Relaxed structures from a DFT study of these cases:
- an In vacancy with added H near the interface of amorphous HfO2 on amorphous In2O3
- an In vacancy near the interface of amorphous HfO2 on amorphous In2O3

They can include metastable forms and reference structures, such as a clean host or a free molecule. Learned potentials proposed many of the starting structures, and made any amorphous part.

A periodic cell (HHf40In51O158, charge +1, net moment 1 μB), relaxed in HSE06:
250
Lattice="11 0 0 0 11 0 0 0 26.2338" pbc="T T T"
O 9.538 7.136 0.196
Hf 7.723 8.122 0.217
O 5.797 9.415 0.323
O -0.001 4.549 0.41
Hf 5.74 5.419 0.386
In 1.845 5.631 0.39
O 4.018 6.332 0.503
In 9.82 0.244 0.64
O 1.016 0.893 0.582
O 7.738 0.93 0.733
O 2.702 3.669 0.939
O 2.7 9.801 1.018
In 4.047 8.289 1.14
In 5.838 0.286 1.504
In 0.776 2.947 1.467
O 3.926 1.304 1.709
O 6.84 6.929 1.701
O 8.611 9.301 1.669
In 10.755 8.248 1.837
In 7.952 2.846 1.92
O 1.589 7.178 1.881
O 9.883 1.943 1.984
O 5.753 4.397 2.116
In 2.17 0.16 2.456
O 6.349 1.911 2.889
In 4.33 3.004 2.886
O 1.032 4.725 2.98
O 0.297 10.081 2.988
O 4.264 7.666 3.106
O 8.426 4.394 3.22
O 1.47 1.96 3.271
In 7.405 8.752 3.275
O 5.851 10.148 3.335
In 6.723 5.566 3.522
In 2.543 6.368 3.533
O 9.989 7.362 3.629
In 10.246 5.283 3.834
In 10.456 1.385 3.913
O 3.555 4.545 4.098
O 2.772 10.472 4.476
O 7.099 7.205 4.612
In 6.356 0.778 4.706
In 1.691 3.579 4.718
O 8.513 1.327 4.826
O 4.388 2.008 4.81
O 10.467 3.307 4.792
In 4.281 8.896 4.814
In 0.912 9.415 4.907
O 2.274 7.848 5.035
O 8.227 9.562 5.002
O 6.679 4.587 5.513
O 0.112 0.389 5.582
In 9.029 7.634 5.617
In 8.487 3.355 5.7
O 1.322 5.424 5.691
O 9.421 5.564 5.844
In 3.135 0.748 6.137
O 5.08 10.591 6.074
In 5.115 3.327 6.238
O 4.665 7.363 6.172
In 9.225 10.736 6.249
O 6.698 1.948 6.525
O 1.93 2.467 6.456
O 10.581 8.885 6.466
In 2.891 6.379 6.737
In 6.308 6.34 6.849
In 10.932 5.053 7.247
O 7.802 7.756 7.331
O 4.427 4.873 7.358
O 9.797 3.198 7.46
In 0.379 1.549 7.553
O 1.737 10.82 7.71
In 5.764 0.436 7.908
O 4.159 1.865 7.864
O 9.65 0.419 8.101
O 2.326 7.792 8.143
O 1.838 5 8.284
In 0.616 8.973 8.384
O 7.638 5.242 8.504
O 10.76 6.793 8.5
In 3.146 3.513 8.748
O 5.548 7.213 8.991
In 8.798 7.173 9.002
O 4.419 10.251 8.99
H 6.204 7.933 9.071
O 6.99 1.245 9.343
In 8.761 3.446 9.289
O 1.494 2.103 9.373
In 3.793 8.359 9.449
In 2.752 0.363 9.572
O 9.907 9.111 9.715
O 7.066 9.482 9.801
O 10.488 4.448 9.907
In 8.726 0.044 9.975
In 1.112 5.889 10.016
O 4.639 4.02 10.145
In 6.278 5.414 10.064
O 1.936 9.548 10.293
O 9.491 1.898 10.705
In 5.673 2.205 10.719
O 7.317 3.696 10.803
O 6.255 9.482 10.82
O 3.005 7.002 10.905
O 8.202 7.051 10.981
O 3.792 1.369 11.102
In 0.382 2.924 11.074
O 1.99 4.37 11.306
O 0.366 6.951 11.669
In 9.723 8.364 11.724
O 5.704 6.013 11.898
In 3.764 5.286 11.976
O 8.73 10.272 12.048
In 1.886 8.433 12.051
O 6.692 1.382 12.305
In 8.241 2.838 12.451
O 1.043 1.779 12.783
O 10.12 3.785 12.779
In 3.084 2.167 12.876
In 7.176 7.026 12.894
In 6.817 10.514 13.044
O 0.188 9.234 13.143
O 4.448 3.639 13.155
In 10.758 5.636 13.22
O 5.966 8.707 13.361
O 9.249 7.161 13.526
O 3.156 9.018 13.529
In 10.02 10.871 13.632
O 9.197 1.714 13.985
O 3.856 6.102 14.114
O 7.137 3.62 14.195
O 1.317 4.229 14.223
O 3.627 0.976 14.489
Hf 0.104 2.688 14.545
O 6.464 6.264 14.708
In 2.164 10.469 14.679
Hf 5.329 4.426 14.825
O 0.605 6.608 14.832
Hf 4.526 8.096 14.792
O 8.8 9.492 14.759
O 6.813 0.438 15.088
O 0.415 0.58 15.086
Hf 10.318 8.128 15.304
Hf 2.305 5.577 15.478
Hf 7.856 2.315 15.594
O 9.64 3.727 15.613
O 1.115 8.979 15.681
O 3.485 3.939 15.878
O 6.085 8.543 16.02
O 3.76 9.814 16.037
Hf 4.846 0.675 16.164
O 5.823 2.673 16.247
O 9.101 6.63 16.313
O 3.265 7.255 16.291
O 9.072 0.932 16.548
O 0.873 2.483 16.526
Hf 8.003 10.199 16.534
Hf 7.027 6.933 16.611
O 5.616 5.386 16.777
O 10.002 9.525 16.987
Hf 9.332 4.796 17.261
O 1.664 5.122 17.343
Hf 2.22 8.645 17.325
Hf 0.028 0.828 17.374
O 7.981 3.305 17.444
O 6.183 10.841 17.483
O 3.58 1.226 17.579
Hf 2.509 3.201 17.617
O 7.832 8.48 17.801
O 1.432 10.487 17.916
Hf 6.182 4.016 18.032
O 0.588 7.566 18.035
O 7.589 5.655 18.291
O 4.337 3.463 18.551
O 10.552 4.511 18.75
O 8.394 10.508 18.822
O 1.451 1.771 18.914
Hf 9.901 8.689 18.866
O 10.04 1.622 19.023
O 3.149 9.144 19.118
Hf 6.514 9.761 19.128
Hf 1.15 5.904 19.301
O 5.8 7.897 19.301
Hf 2.864 0.237 19.358
O 3.066 6.385 19.511
O 2.081 3.982 19.61
O 8.961 7.286 19.921
O 4.908 10.781 19.929
Hf 0.192 3.002 20.107
O 6.051 4.515 20.1
Hf 7.081 6.461 20.237
O 10.428 10.005 20.271
Hf 8.906 0.669 20.438
Hf 3.969 7.772 20.434
Hf 4.036 3.71 20.519
O 0.398 7.536 20.534
O 7.159 1.859 20.615
O 3.618 1.751 20.799
O 0.235 4.983 21.135
O 7.137 10.291 21.074
O 1.879 10.825 21.194
O 9.566 2.525 21.339
O 8.384 5.179 21.262
Hf 5.587 0.825 21.548
O 5.413 6.781 21.458
Hf 0.801 9.168 21.701
Hf 7.382 3.558 21.838
Hf 9.852 6.585 21.807
O 1.064 2.54 21.974
O 3.161 4.776 21.959
O 7.748 7.621 22.032
O 2.722 8.171 21.961
O 5.326 2.896 22.158
O 9.279 0.181 22.401
O 9.971 8.572 22.611
Hf 2.465 1.151 22.811
O 4.231 10.985 22.759
Hf 8.021 9.596 22.89
Hf 1.281 4.508 22.956
O 6.386 4.88 23.141
O 0.684 6.552 23.076
Hf 10.204 1.85 23.286
Hf 6.348 6.9 23.36
O 6.749 0.389 23.55
O 8.168 2.829 23.507
Hf 4.385 4.449 23.622
O 6.12 8.923 23.641
O 0.81 0.679 23.839
O 2.993 2.873 23.808
O 1.12 9.12 23.785
O 9.29 6.298 23.875
O 4.444 6.518 23.864
Hf 2.556 7.388 23.92
O 10.731 3.724 23.97
O 2.454 5.273 24.465
Hf 10.454 7.917 24.646
Hf 4.994 10.361 24.571
O 8.559 9.028 24.79
O 3.145 0.525 24.882
O 3.47 8.961 24.934
O 9.345 1.19 25.04
Hf 7.412 1.792 25.067
In 9.442 4.82 25.342
O 6.817 6.609 25.366
O 5.041 3.898 25.474
O 1.241 7.349 25.517
Hf 1.694 10.245 25.495
O 5.506 1.108 25.68
In 3.62 2.277 25.934
O 7.821 3.702 26.181
O 10.845 9.519 26.221

A periodic cell (HHf40In51O158, net moment 2 μB), relaxed in HSE06:
250
Lattice="11 0 0 0 11 0 0 0 26.2338" pbc="T T T"
O 10.794 9.4 0.059
Hf 5.381 5.572 0.31
Hf 7.625 8.122 0.311
O 5.768 9.493 0.254
O 9.392 7.128 0.355
O 3.668 6.516 0.511
O 0.906 0.748 0.556
O 10.886 4.458 0.641
In 9.703 0.146 0.671
O 7.656 0.75 0.675
O 2.522 3.458 0.831
In 1.725 5.55 0.9
O 2.625 9.663 1.071
In 4.248 8.38 1.313
In 5.783 0.363 1.506
In 0.604 2.701 1.469
O 3.839 1.253 1.645
O 6.262 7.196 1.622
O 8.546 9.328 1.772
In 10.529 8.395 2.028
O 9.717 1.761 2.056
O 5.442 4.681 2.103
In 7.962 3.018 2.16
In 2.108 0.081 2.485
O 0.686 6.744 2.457
In 4.054 3.185 2.584
O 8.196 5.019 2.711
O 6.152 2.116 2.776
O 2.634 4.955 2.891
O 0.386 9.937 3.183
O 1.379 1.847 3.269
O 3.787 8.108 3.284
O 5.865 10.304 3.328
In 6.492 5.991 3.426
O 10.909 3.768 3.527
In 10.042 5.601 3.492
In 7.672 9.104 3.698
O 9.375 7.689 3.897
In 2.289 6.821 3.983
In 10.319 1.788 4.118
O 8.328 2.452 4.415
In 1.794 3.901 4.496
In 6.55 1.114 4.623
O 6.348 7.766 4.56
O 2.746 10.818 4.574
O 3.723 2.873 4.685
In 4.387 9.379 4.888
O 7.992 10.609 5.056
O 0.589 5.997 5.19
In 0.931 9.921 5.237
O 6.356 5.214 5.425
O 3.15 5.512 5.537
O 2.255 8.289 5.518
O 9.282 5.219 5.58
O 10.575 0.563 5.732
O 5.048 0.319 5.918
In 7.984 3.796 6.045
In 9.931 7.236 5.969
In 3.111 1.263 6.075
O 1.117 2.918 6.239
In 4.652 4.167 6.194
O 6.344 2.639 6.326
In 6.269 7.091 6.594
O 10.661 9.066 6.68
O 4.672 8.47 6.833
In 0.034 4.642 6.888
O 8.208 8.023 6.93
In 8.784 10.177 6.886
In 2.977 6.992 7.093
O 1.773 0.16 7.531
In 0.07 1.537 7.586
O 3.877 2.623 7.579
O 9.584 3.162 7.67
O 4.71 5.744 7.671
In 5.802 1.299 7.812
O 10.235 6.284 7.926
O 1.725 5.078 8.227
O 7.187 10.672 8.19
O 9.89 0.003 8.591
O 7.568 5.221 8.575
O 1.86 7.829 8.615
In 0.539 9.461 8.607
O 4.467 0.091 8.808
O 6.42 7.58 8.767
In 8.534 7.146 8.926
In 5.37 9.3 8.915
In 2.801 3.613 9.135
O 1.259 2.155 9.376
O 6.897 2.192 9.435
In 5.736 5.716 9.502
In 0.661 6.35 9.539
In 2.692 0.534 9.65
In 8.607 3.779 9.57
O 10.323 8.127 9.836
In 8.188 0.467 10.005
O 4.526 4.141 10.145
O 1.427 10.139 10.42
O 10.472 4.864 10.544
O 4.014 8.574 10.479
O 9.352 2.17 10.738
O 6.545 10.072 10.785
O 7.995 7.377 10.981
H 4.589 7.948 10.969
In 5.57 2.576 11.121
O 3.759 1.465 11.212
In 0.295 2.873 11.16
O 2.167 3.838 11.406
O 7.357 4.321 11.442
O 5.219 6.411 11.442
O 1.668 6.585 11.564
In 2.191 8.642 11.602
In 9.613 8.403 11.769
O 8.912 10.385 11.871
In 3.576 5.273 11.988
O 6.917 1.366 12.135
In 7.112 6.277 12.441
In 8.359 2.884 12.614
In 0.078 5.596 12.711
O 0.853 1.476 12.772
In 2.92 2.266 12.959
O 4.655 3.562 13.001
O 10.304 3.719 13.014
O 0.327 9.041 12.995
In 7.018 10.46 12.979
O 9.532 6.917 13.261
O 6.048 8.614 13.309
O 3.212 8.922 13.401
In 10.34 10.86 13.398
O 9.271 1.547 14.03
O 3.818 5.985 14.017
O 1.717 3.764 14.175
O 7.239 3.378 14.356
O 6.476 5.97 14.392
O 3.635 0.911 14.475
O 9.015 9.369 14.548
Hf 0.177 2.547 14.599
Hf 4.486 7.958 14.616
In 2.235 10.316 14.634
O 0.7 6.236 14.681
Hf 5.42 4.151 14.814
O 6.909 0.258 14.991
O 0.519 0.432 15.149
Hf 10.439 7.88 15.073
Hf 2.383 5.378 15.447
O 6.366 8.407 15.433
O 1.187 8.758 15.627
Hf 7.979 2.026 15.698
O 9.712 3.413 15.763
O 3.638 3.775 15.897
O 3.86 9.615 15.956
Hf 4.902 0.534 16.128
O 9.113 6.297 16.099
O 3.375 7.081 16.23
O 5.896 2.444 16.282
Hf 7.148 6.691 16.331
Hf 8.08 9.854 16.364
O 9.177 0.586 16.598
O 0.984 2.377 16.567
O 5.766 5.211 16.637
O 9.843 8.81 16.901
Hf 9.359 4.609 17.303
O 1.808 4.966 17.347
Hf 2.324 8.47 17.3
Hf 0.14 0.744 17.391
O 6.3 10.683 17.369
O 3.604 1 17.548
O 8.032 3.081 17.549
Hf 2.616 3.041 17.64
O 7.357 8.259 17.562
Hf 6.262 3.884 18.026
O 1.339 10.232 17.951
O 0.802 7.371 18.101
O 7.641 5.532 18.217
O 4.44 3.276 18.559
O 10.64 4.373 18.746
O 8.555 10.101 18.807
O 1.521 1.586 18.927
O 10.091 1.46 19.02
Hf 10.161 8.529 18.96
O 3.231 8.961 19.114
Hf 6.574 9.6 19.051
Hf 1.264 5.73 19.344
Hf 2.93 0.049 19.395
O 5.828 7.821 19.527
O 2.158 3.803 19.605
O 3.17 6.211 19.627
O 9.002 7.214 19.846
O 4.987 10.68 19.863
Hf 0.245 2.845 20.124
O 6.129 4.411 20.069
Hf 7.128 6.352 20.254
Hf 8.964 0.452 20.424
O 10.539 9.885 20.385
Hf 4.119 3.555 20.536
O 7.236 1.706 20.59
O 0.435 7.425 20.589
Hf 4.012 7.618 20.594
O 3.644 1.594 20.791
O 7.204 10.147 21.021
O 0.304 4.845 21.134
O 1.981 10.592 21.213
O 9.617 2.362 21.329
O 8.452 5.059 21.267
Hf 5.666 0.668 21.537
O 5.444 6.562 21.568
Hf 7.462 3.404 21.831
Hf 9.892 6.462 21.889
Hf 0.861 9.001 21.865
O 1.105 2.389 21.971
O 3.218 4.604 21.953
O 7.808 7.459 22.039
O 5.405 2.75 22.105
O 2.743 7.961 22.132
O 9.269 0.043 22.394
O 9.99 8.426 22.709
O 4.261 10.85 22.717
Hf 2.503 0.988 22.787
Hf 8.008 9.477 22.913
Hf 1.325 4.363 22.986
O 6.455 4.704 23.184
O 0.656 6.366 23.151
Hf 10.218 1.685 23.294
Hf 6.463 6.725 23.442
O 6.761 0.22 23.496
O 8.222 2.676 23.494
Hf 4.426 4.319 23.63
O 6.102 8.758 23.599
O 0.81 0.436 23.731
O 3.056 2.71 23.771
O 10.794 3.546 24.037
O 9.244 6.145 23.971
O 1.098 8.861 23.968
O 4.569 6.341 24.104
Hf 2.559 7.182 24.181
O 2.521 5.103 24.417
Hf 4.992 10.237 24.556
O 3.106 0.367 24.847
Hf 10.392 7.763 24.817
O 8.483 8.903 24.832
O 9.356 1.023 25.022
O 3.471 8.852 24.974
Hf 7.421 1.705 25.124
In 9.459 4.615 25.396
O 6.835 6.523 25.471
O 5.461 1.088 25.556
O 4.95 3.867 25.551
Hf 1.672 10.122 25.558
O 1.139 7.047 25.714
In 3.567 2.154 25.855
O 7.928 3.44 26.216

A periodic cell (HHf40In51O158, charge -1, net moment 1 μB), relaxed in HSE06:
250
Lattice="11 0 0 0 11 0 0 0 26.2338" pbc="T T T"
O 10.796 9.385 0.042
O 5.772 9.478 0.241
Hf 5.388 5.556 0.311
O 9.394 7.101 0.33
Hf 7.627 8.098 0.299
O 0.903 0.741 0.548
O 3.667 6.494 0.489
O 10.89 4.438 0.607
In 9.71 0.13 0.675
O 7.661 0.71 0.652
O 2.513 3.438 0.822
In 1.723 5.527 0.884
O 2.622 9.657 1.063
In 4.241 8.364 1.284
In 5.787 0.358 1.496
In 0.591 2.695 1.48
O 3.842 1.246 1.647
O 6.254 7.17 1.593
O 8.562 9.298 1.749
In 10.551 8.377 2.013
O 9.701 1.74 2.064
O 5.436 4.659 2.101
In 7.971 3.021 2.167
O 0.689 6.718 2.433
In 2.1 0.073 2.48
In 4.032 3.175 2.597
O 8.196 5.026 2.687
O 6.168 2.1 2.767
O 2.627 4.929 2.879
O 0.352 9.963 3.143
O 1.377 1.832 3.275
O 3.775 8.082 3.254
O 5.884 10.281 3.295
In 6.488 5.969 3.425
O 10.898 3.751 3.466
In 10.031 5.588 3.511
In 7.727 9.103 3.682
O 9.439 7.699 3.899
In 2.276 6.797 3.962
In 10.313 1.799 4.133
O 8.325 2.485 4.435
In 1.769 3.909 4.51
O 6.435 7.746 4.501
In 6.574 1.137 4.628
O 2.742 10.765 4.558
O 3.698 2.856 4.696
In 4.454 9.403 4.775
O 8.006 10.619 5.027
O 0.561 5.883 5.163
In 0.887 9.915 5.212
O 6.312 5.215 5.429
O 3.12 5.486 5.528
O 2.008 8.196 5.48
O 9.23 5.241 5.582
O 10.55 0.552 5.729
O 5.066 0.322 5.869
In 9.95 7.234 5.976
In 3.123 1.215 6.064
In 7.948 3.819 6.091
O 1.042 2.903 6.212
In 4.623 4.159 6.217
O 6.325 2.636 6.351
O 4.567 8.348 6.548
In 6.231 7.133 6.571
O 10.624 9.076 6.7
In 0 4.626 6.908
O 8.19 8.016 6.918
In 8.78 10.183 6.875
In 2.957 7.022 7.038
O 1.764 0.159 7.5
In 0.064 1.534 7.59
O 3.852 2.586 7.59
O 9.548 3.168 7.69
O 4.663 5.734 7.684
In 5.789 1.257 7.818
O 10.22 6.293 7.925
O 1.681 5.031 8.246
O 7.224 10.711 8.161
O 9.912 0.01 8.6
O 7.537 5.251 8.577
O 1.857 7.816 8.602
In 0.534 9.449 8.613
O 6.34 7.645 8.739
O 4.439 10.973 8.709
In 8.499 7.172 8.909
In 2.798 3.598 9.157
O 1.251 2.132 9.38
O 6.881 2.217 9.44
In 5.563 9.415 9.382
In 5.698 5.757 9.492
In 0.655 6.352 9.535
In 2.707 0.505 9.599
In 8.57 3.803 9.593
O 10.313 8.129 9.844
In 8.22 0.473 9.989
O 4.527 4.147 10.163
O 1.441 10.131 10.413
O 10.467 4.873 10.556
O 4.027 8.597 10.648
O 9.324 2.196 10.761
O 6.644 10.355 10.825
O 7.969 7.403 10.951
In 5.571 2.548 11.112
H 4.532 7.87 11.085
O 3.753 1.459 11.17
In 0.283 2.863 11.161
O 2.161 3.82 11.408
O 7.4 4.396 11.462
O 5.207 6.418 11.453
O 1.665 6.582 11.56
In 2.147 8.651 11.659
In 9.563 8.452 11.764
O 8.977 10.45 11.93
In 3.567 5.258 11.989
O 6.841 1.578 12.386
In 7.123 6.315 12.444
In 8.367 2.969 12.662
In 0.045 5.628 12.679
O 0.863 1.48 12.785
In 2.929 2.25 12.939
In 6.958 10.561 12.872
O 4.639 3.572 13.02
O 10.331 3.738 13.03
O 0.326 9.019 13.011
O 9.486 6.932 13.243
O 6.051 8.67 13.314
O 3.209 8.896 13.447
In 10.347 10.866 13.441
O 3.789 5.982 14.011
O 9.289 1.586 14.059
O 1.743 3.756 14.191
O 6.387 6.061 14.389
O 3.649 0.902 14.469
O 7.302 3.524 14.454
Hf 0.197 2.555 14.607
Hf 4.526 7.93 14.611
O 9.053 9.364 14.576
O 0.686 6.234 14.661
In 2.256 10.309 14.661
Hf 5.415 4.175 14.814
O 6.926 0.266 14.997
Hf 10.443 7.885 15.076
O 0.536 0.426 15.166
Hf 2.37 5.381 15.435
O 6.389 8.436 15.448
O 1.195 8.75 15.642
Hf 7.986 2.035 15.689
O 9.758 3.423 15.795
O 3.647 3.794 15.917
O 3.874 9.613 15.983
Hf 4.925 0.528 16.118
O 9.107 6.306 16.094
O 3.391 7.071 16.233
O 5.896 2.448 16.27
Hf 7.148 6.711 16.333
Hf 8.083 9.859 16.351
O 9.183 0.593 16.606
O 1.008 2.362 16.574
O 5.771 5.227 16.642
O 9.857 8.816 16.918
Hf 9.362 4.617 17.304
O 1.798 4.965 17.345
Hf 2.35 8.464 17.296
Hf 0.149 0.737 17.392
O 6.31 10.688 17.378
O 3.619 1.001 17.546
Hf 2.629 3.043 17.633
O 8.037 3.086 17.55
O 7.378 8.263 17.578
Hf 6.265 3.886 18.014
O 1.357 10.231 17.955
O 0.815 7.37 18.104
O 7.64 5.539 18.223
O 4.452 3.268 18.562
O 10.64 4.373 18.753
O 8.566 10.103 18.823
O 1.53 1.581 18.935
O 10.1 1.458 19.025
Hf 10.175 8.527 18.958
Hf 6.587 9.601 19.05
O 3.241 8.955 19.12
Hf 1.272 5.726 19.335
Hf 2.94 0.048 19.383
O 5.836 7.821 19.529
O 2.167 3.801 19.601
O 3.181 6.204 19.622
O 9.022 7.203 19.847
O 4.995 10.68 19.861
Hf 0.253 2.842 20.12
O 6.139 4.403 20.066
Hf 7.137 6.346 20.241
Hf 8.973 0.449 20.425
O 10.553 9.884 20.387
Hf 4.128 3.551 20.533
O 7.245 1.7 20.592
O 0.45 7.421 20.59
Hf 4.021 7.611 20.59
O 3.652 1.592 20.792
O 7.207 10.145 21.026
O 0.313 4.843 21.134
O 1.994 10.587 21.212
O 9.624 2.362 21.33
O 8.457 5.055 21.263
Hf 5.671 0.663 21.532
O 5.454 6.547 21.559
Hf 7.47 3.399 21.827
Hf 9.899 6.458 21.878
Hf 0.873 8.997 21.86
O 1.112 2.385 21.968
O 3.223 4.598 21.951
O 7.814 7.459 22.028
O 5.412 2.744 22.103
O 2.755 7.953 22.132
O 9.275 0.038 22.396
O 9.999 8.421 22.703
O 4.271 10.844 22.715
Hf 2.511 0.982 22.78
Hf 8.014 9.47 22.909
Hf 1.328 4.358 22.981
O 6.462 4.694 23.181
O 0.659 6.362 23.153
Hf 10.225 1.682 23.293
Hf 6.472 6.715 23.43
O 6.769 0.21 23.502
O 8.226 2.666 23.491
Hf 4.433 4.311 23.626
O 6.105 8.748 23.592
O 0.818 0.431 23.727
O 3.063 2.702 23.767
O 10.793 3.546 24.024
O 9.242 6.136 23.951
O 1.109 8.856 23.961
O 4.574 6.334 24.087
Hf 2.568 7.174 24.179
O 2.526 5.095 24.414
Hf 5 10.228 24.554
O 3.112 0.358 24.842
Hf 10.399 7.749 24.804
O 8.484 8.886 24.823
O 9.369 1.021 25.023
O 3.479 8.842 24.976
Hf 7.429 1.69 25.122
In 9.448 4.615 25.388
O 4.953 3.854 25.544
O 6.842 6.497 25.456
O 5.464 1.081 25.556
Hf 1.671 10.119 25.551
O 1.145 7.04 25.707
In 3.569 2.145 25.854
O 7.927 3.426 26.216

A periodic cell (HHf40In51O158, charge -2), relaxed in HSE06:
250
Lattice="11 0 0 0 11 0 0 0 26.2338" pbc="T T T"
O 7.899 3.442 -0.002
O 10.794 9.36 0.058
O 5.758 9.459 0.248
Hf 5.417 5.514 0.337
O 9.383 7.057 0.315
Hf 7.636 8.072 0.291
O 3.701 6.452 0.497
O 0.893 0.712 0.563
O 10.885 4.428 0.634
In 9.694 0.107 0.67
O 7.643 0.716 0.672
O 2.496 3.422 0.814
In 1.732 5.512 0.858
O 2.613 9.618 1.07
In 4.242 8.333 1.282
In 5.762 0.334 1.496
In 0.586 2.67 1.488
O 3.818 1.229 1.641
O 6.287 7.14 1.603
O 8.571 9.284 1.738
In 10.565 8.38 2.044
O 9.699 1.714 2.06
O 5.448 4.622 2.12
In 7.958 2.981 2.171
O 0.697 6.704 2.417
In 2.091 0.038 2.485
In 4.032 3.144 2.596
O 8.203 4.99 2.67
O 6.146 2.068 2.769
O 2.621 4.893 2.873
O 3.798 8.014 3.248
O 0.364 9.935 3.206
O 1.364 1.795 3.289
O 5.864 10.231 3.272
In 6.509 5.941 3.427
O 10.896 3.712 3.472
In 10.044 5.553 3.47
In 7.7 9.062 3.654
O 9.413 7.647 3.866
In 2.275 6.763 3.958
In 10.298 1.754 4.131
O 8.313 2.456 4.411
In 1.773 3.86 4.5
O 6.42 7.714 4.508
O 2.795 10.73 4.507
In 6.57 1.101 4.618
O 3.7 2.819 4.682
In 4.455 9.344 4.776
O 7.981 10.57 4.994
O 0.57 5.866 5.138
In 0.95 9.934 5.298
O 6.327 5.174 5.409
O 3.127 5.451 5.521
O 2.082 8.181 5.478
O 9.251 5.188 5.558
O 10.448 0.521 5.742
O 5.079 0.281 5.86
In 9.95 7.191 5.94
In 3.139 1.16 6.053
In 7.953 3.788 6.084
O 1.048 2.848 6.203
In 4.63 4.123 6.197
O 6.332 2.605 6.322
In 6.249 7.074 6.574
O 4.617 8.35 6.598
O 10.628 9.012 6.682
In 8.8 10.158 6.83
In 0.008 4.574 6.883
O 8.196 7.968 6.9
In 3.004 6.993 7.024
O 1.686 0.007 7.245
O 3.865 2.558 7.539
In 0.094 1.46 7.584
O 9.575 3.108 7.677
O 4.709 5.706 7.654
In 5.768 1.238 7.79
O 10.252 6.25 7.886
O 7.196 10.652 8.091
O 1.692 4.938 8.231
O 7.56 5.197 8.48
O 1.924 7.78 8.61
In 0.575 9.413 8.572
O 4.373 10.949 8.638
O 9.906 10.948 8.588
O 6.354 7.585 8.755
In 8.517 7.107 8.872
In 2.784 3.47 9.137
In 5.6 9.403 9.222
O 1.357 1.919 9.4
O 6.877 2.129 9.381
In 8.566 3.729 9.545
In 5.74 5.66 9.483
In 0.691 6.297 9.482
O 10.324 8.072 9.778
In 2.879 0.289 9.952
In 8.203 0.432 9.95
O 4.486 4.099 10.118
O 1.347 10.051 10.441
O 10.501 4.799 10.489
O 9.348 2.109 10.712
O 6.692 10.241 10.746
O 3.976 9.173 10.8
O 8.014 7.31 10.938
In 5.652 2.628 11.126
In 0.311 2.71 11.143
O 3.861 1.452 11.309
O 7.286 4.212 11.259
O 5.098 6.435 11.328
O 2.129 3.783 11.414
O 1.706 6.559 11.5
H 4.566 9.137 11.57
In 9.601 8.428 11.675
In 2.102 8.608 11.754
In 3.552 5.239 11.955
O 8.933 10.357 12.03
O 6.874 1.516 12.354
In 0.085 5.509 12.541
In 6.78 6.852 12.458
In 8.361 2.989 12.598
O 0.891 1.408 12.8
In 6.882 10.526 12.841
In 2.953 2.269 13.02
O 4.648 3.609 13.002
O 10.345 3.66 12.958
O 0.285 8.99 13.029
O 9.631 6.919 13.143
O 5.925 8.704 13.213
O 3.159 8.897 13.52
In 10.296 10.833 13.507
O 9.27 1.601 14.034
O 3.913 5.958 14.039
O 1.751 3.7 14.206
O 7.265 3.603 14.346
O 6.491 6.201 14.406
O 3.649 0.917 14.526
O 0.795 6.175 14.474
Hf 0.182 2.526 14.626
Hf 4.588 7.997 14.724
In 2.239 10.317 14.741
Hf 5.423 4.334 14.765
Hf 10.509 7.747 14.845
O 9.071 9.253 14.822
O 6.927 0.297 15.049
O 0.497 0.4 15.169
Hf 2.405 5.384 15.428
Hf 7.941 2.146 15.621
O 1.126 8.677 15.639
O 9.76 3.548 15.698
O 3.672 3.839 15.907
O 6.187 8.375 15.913
O 3.856 9.655 16.003
Hf 4.951 0.562 16.135
O 9.271 6.432 16.098
O 3.332 7.091 16.232
O 5.912 2.511 16.271
Hf 7.236 6.825 16.401
Hf 8.202 10.051 16.502
O 9.138 0.847 16.606
O 0.966 2.329 16.582
O 5.819 5.32 16.613
Hf 9.414 4.67 17.262
O 1.729 4.986 17.304
Hf 2.272 8.448 17.312
O 10.194 9.701 17.258
Hf 0.101 0.615 17.431
O 6.281 10.641 17.413
O 8.046 3.196 17.486
O 3.713 1.115 17.595
Hf 2.589 3.039 17.615
O 8.013 8.31 17.678
O 1.674 10.353 17.794
Hf 6.256 3.956 17.967
O 0.671 7.423 18.127
O 7.675 5.605 18.209
O 4.416 3.415 18.533
O 10.614 4.37 18.765
Hf 9.993 8.573 18.915
O 8.397 10.328 18.909
O 1.52 1.567 18.953
O 10.102 1.444 19.077
O 3.224 8.937 19.135
Hf 6.538 9.625 19.102
Hf 2.952 0.06 19.342
Hf 1.204 5.747 19.347
O 5.867 7.767 19.365
O 2.129 3.81 19.583
O 3.122 6.213 19.59
O 4.977 10.67 19.897
O 9.011 7.16 19.959
Hf 0.247 2.836 20.117
O 6.159 4.4 20.055
Hf 7.142 6.336 20.239
O 10.497 9.852 20.349
Hf 8.933 0.516 20.472
Hf 4.11 3.566 20.509
Hf 3.999 7.61 20.537
O 7.21 1.712 20.634
O 0.454 7.386 20.627
O 3.661 1.614 20.78
O 0.294 4.838 21.147
O 7.132 10.132 21.101
O 1.961 10.603 21.193
O 8.437 5.052 21.301
O 9.598 2.398 21.363
O 5.462 6.602 21.507
Hf 5.641 0.678 21.571
Hf 0.852 8.989 21.819
Hf 7.447 3.414 21.851
O 3.205 4.605 21.939
Hf 9.884 6.458 21.879
O 1.091 2.383 21.975
O 5.384 2.769 22.127
O 7.792 7.476 22.073
O 2.756 7.962 22.09
O 9.268 0.041 22.425
O 9.993 8.424 22.707
O 4.24 10.843 22.73
Hf 2.472 0.971 22.777
Hf 8.005 9.468 22.926
Hf 1.312 4.353 22.987
O 6.431 4.718 23.18
O 0.671 6.363 23.164
Hf 10.205 1.698 23.315
Hf 6.421 6.736 23.417
O 6.743 0.233 23.534
O 8.201 2.68 23.52
Hf 4.41 4.303 23.615
O 6.096 8.764 23.632
O 0.795 0.45 23.751
O 3.041 2.693 23.762
O 1.106 8.864 23.937
O 10.784 3.553 24.049
O 9.262 6.133 23.967
O 4.52 6.348 24.006
Hf 2.551 7.17 24.134
O 2.511 5.084 24.424
Hf 4.979 10.228 24.57
Hf 10.404 7.739 24.796
O 8.495 8.893 24.841
O 3.09 0.347 24.854
O 9.347 1.031 25.043
O 3.462 8.829 24.972
Hf 7.405 1.693 25.136
In 9.436 4.636 25.424
O 6.807 6.499 25.439
O 4.944 3.849 25.534
O 5.441 1.076 25.58
Hf 1.666 10.089 25.555
O 1.157 7.049 25.705
In 3.548 2.136 25.846
